Relaxed surfaces of CuGeGaSiAs2P2 (P1)

Miller indices refer to the conventional cell with roughly a = 5.5 Å, b = 5.5 Å, c = 10.8 Å, alpha = 90.0°, beta = 90.0°, gamma = 90.0°. A slab's termination, or an adsorbate's site, needn't be the most stable one. Unless it was free, the lattice is the bulk crystal's, which may come from another functional.

A (001) slab (12 As, 6 Cu, 6 Ga, 6 Ge, 12 P and 6 Si atoms), relaxed in r2SCAN with the first 20 atoms held:
48
Lattice="5.4562 0 0 0.0017 10.9192 0 0 0 30.376" pbc="T T F"
Ge 0.02 0.099 12.482
Cu 2.746 2.625 12.482
Ge 0.021 5.559 12.482
Cu 2.747 8.084 12.482
P 4.052 1.397 13.821
As 1.486 4.136 13.799
P 4.053 6.857 13.821
As 1.487 9.595 13.799
Si 2.826 0.058 15.188
Ga 5.421 2.789 15.187
Si 2.827 5.517 15.188
Ga 5.422 8.249 15.187
As 1.396 1.341 16.576
P 4.117 4.232 16.557
As 1.397 6.801 16.576
P 4.117 9.691 16.557
Ge 2.769 2.857 17.894
Cu 0.039 5.382 17.894
Ge 2.77 8.316 17.894
Cu 0.04 10.842 17.894
Ge 2.265 7.476 7.495
Cu 0.895 5.546 7.692
As 3.584 2.011 8.246
As 4.39 6.73 8.386
P 1.394 9.451 8.368
P 1.699 3.607 8.504
Ga 2.669 0.117 9.662
Si 5.441 2.729 9.761
Ga 2.663 5.427 9.798
Si 0.111 8.264 9.785
P 1.309 1.454 11.133
As 4.07 9.554 11.121
As 4.124 4.052 11.211
P 1.379 6.935 11.156
As 4.188 1.41 19.137
P 1.329 4.136 19.238
As 4.286 6.971 19.248
P 1.42 9.624 19.249
Si 0.078 2.708 20.549
Ga 2.732 5.584 20.576
Ga 2.841 0.052 20.658
Si 0.166 8.388 20.692
P 1.033 1.088 21.853
As 4.039 4.011 21.96
P 1.4 6.97 22.033
As 4.779 10.204 22.149
Cu 2.036 2.94 22.741
Ge 0.673 4.927 22.842

A (01-2) slab (12 As, 6 Cu, 6 Ga, 6 Ge, 12 P and 6 Si atoms), relaxed in r2SCAN with the first 16 atoms held:
48
Lattice="5.4596 0 0 0.0534 15.3402 0 0 0 23.8683" pbc="T T F"
Ga 2.725 5.721 10.929
P 1.413 15.319 10.92
Ge 2.658 1.932 10.976
P 1.282 3.831 10.979
As 1.378 7.778 11.018
Cu 2.889 9.601 10.974
As 1.47 11.493 10.998
Si 2.753 13.486 11.024
P 4.116 9.582 12.845
As 4.081 2.042 12.943
Cu 0.132 3.864 12.899
As 4.173 5.756 12.923
Si 5.456 7.749 12.949
Ge 5.414 11.536 12.901
P 4.038 13.434 12.904
Ga 5.481 15.325 12.854
P 1.292 15.336 6.677
As 1.069 3.894 6.935
As 1.334 7.786 6.98
P 1.358 11.495 7.098
Ga 2.284 1.904 7.519
Cu 2.389 5.749 7.592
Ge 2.258 13.589 7.648
Si 2.412 9.644 7.814
Cu 0.417 15.321 8.859
As 4.229 1.861 9.046
Si 0.047 3.904 9.011
P 4.09 5.69 8.981
Ge 5.462 7.584 9.003
Ga 5.43 11.505 9.038
P 4.151 9.55 9.125
As 4.159 13.603 9.126
P 1.424 3.864 14.73
P 1.246 7.705 14.847
As 1.509 15.269 14.821
Si 2.667 2.003 14.86
Ge 2.732 5.849 14.916
Ga 2.745 9.546 14.861
As 1.39 11.69 14.88
Cu 3.127 13.462 15.039
Ga 5.099 3.925 16.213
Ge 5.006 15.255 16.224
Cu 5.042 7.814 16.307
Si 4.922 11.648 16.255
P 3.891 1.914 16.747
As 3.9 5.846 17.022
As 3.875 9.763 17.012
P 4.075 13.448 17.202

A (012) slab (12 As, 6 Cu, 6 Ga, 6 Ge, 12 P and 6 Si atoms), relaxed in r2SCAN with the first 16 atoms held:
48
Lattice="5.4596 0 0 0.0569 15.3997 0 0 0 23.8661" pbc="T T F"
Cu 0.133 0.003 10.949
P 1.283 1.923 10.931
As 1.473 9.604 10.923
Ga 5.484 11.598 10.905
P 1.417 13.532 10.914
Si 5.458 3.803 10.998
As 1.38 5.733 11.044
Ge 5.416 7.701 10.95
Ga 2.725 1.957 12.822
P 4.118 3.891 12.832
P 4.041 7.682 12.849
As 4.231 15.363 12.84
Cu 2.891 5.762 12.867
Si 2.756 9.562 12.916
Ge 2.714 13.46 12.868
As 4.137 11.492 12.961
As 1.414 9.558 6.746
P 1.533 1.987 6.932
P 1.519 5.924 6.924
As 1.618 13.446 7.024
Cu 0.572 3.951 7.451
Ga 0.343 0.138 7.593
Si 0.443 7.653 7.63
Ge 0.32 11.486 7.565
Ga 2.723 5.803 8.938
Cu 2.726 9.628 8.866
Ge 2.6 2.013 8.96
As 4.219 3.859 8.963
P 4.106 7.805 8.991
P 4.009 11.493 9.039
Si 2.791 13.439 9.089
As 4.013 0.001 9.176
As 1.329 5.715 14.658
Ga 0.054 7.787 14.726
P 1.412 9.739 14.732
Ge 5.393 3.701 14.811
P 1.298 13.417 14.781
As 1.432 1.803 14.919
Si 5.475 15.333 14.9
Cu 5.456 11.532 14.968
Si 3.102 5.675 16.06
Ga 3.187 13.487 16.241
Ge 3.143 9.682 16.27
Cu 3.281 1.86 16.357
P 4.15 3.891 16.749
P 4.422 15.346 16.828
As 4.223 7.595 16.85
As 4.258 11.517 17.155

A (01-1) slab (12 As, 6 Cu, 6 Ga, 6 Ge, 12 P and 6 Si atoms), relaxed in r2SCAN with the first 20 atoms held:
48
Lattice="5.4596 0 0 0.0543 12.1024 0 0 0 28.7792" pbc="T T F"
As 4.081 0.698 11.95
As 1.378 6.749 11.95
Cu 0.132 2.44 12.488
Cu 2.889 8.491 12.488
As 4.173 4.225 13.112
As 1.47 10.277 13.112
Si 2.699 0.055 13.77
Si 5.456 6.107 13.77
P 1.359 1.826 14.255
P 4.116 7.877 14.255
Ge 2.657 3.661 14.93
Ge 5.414 9.712 14.93
P 1.281 5.46 15.536
P 4.038 11.511 15.536
Ga 5.426 1.217 16.091
Ga 2.724 7.268 16.091
As 4.08 3.139 16.829
As 1.377 9.19 16.829
Cu 0.131 4.881 17.367
Cu 2.888 10.932 17.367
As 4.708 9.956 7.28
As 1.047 8.303 7.961
Cu 5.188 0.01 8.065
As 4.137 2.119 8.083
Cu 2.502 4.079 8.188
Si 0.28 3.772 8.845
Si 2.881 9.747 8.852
P 4.163 5.388 9.298
P 1.53 11.586 9.342
Ge 2.766 1.355 10
Ge 5.386 7.343 9.98
P 1.33 3.038 10.743
P 4.01 9.087 10.711
Ga 2.782 4.857 11.188
Ga 0.054 10.893 11.171
As 1.367 0.644 17.923
As 4.144 6.681 18.003
Si 2.649 2.481 18.67
Si 0.076 8.465 18.655
P 1.519 4.377 19.123
P 4.319 10.324 19.058
Ge 5.409 0.14 19.823
Ga 4.741 4.128 20.021
Ge 2.906 6.097 20.06
Ga 2.483 9.962 20.38
P 1.272 7.966 20.5
P 3.568 1.547 20.564
As 1.899 12.075 21.469
